Relaxed structures: Cs2Zn3N2S

In Cs2Zn3N2S, every S atom was replaced by O, Se or Te. Each began in the structure of Cs2Zn3N2S, and the atoms and the lattice relaxed within its symmetry.

Cs2Zn3N2O (P6/mmm), unstable to distortion according to a learned potential, relaxed in PBE (GPAW):
{"group": "P6/mmm", "cell": {"a": 6.246, "c": 7.2}, "sites": [["Cs", "2d", "1/3", "2/3", 0.5], ["N", "2c", "1/3", "2/3", 0], ["O", "1b", 0, 0, 0.5], ["Zn", "3f", 0, 0.5, 0]]}

Cs2Zn3N2Se (P6/mmm), held on the lattice of Cs2Zn3N2S, relaxed in PBE (GPAW):
{"group": "P6/mmm", "cell": {"a": 6.29, "c": 7.159}, "sites": [["Cs", "2d", "1/3", "2/3", 0.5], ["N", "2c", "1/3", "2/3", 0], ["Se", "1b", 0, 0, 0.5], ["Zn", "3f", 0, 0.5, 0]]}
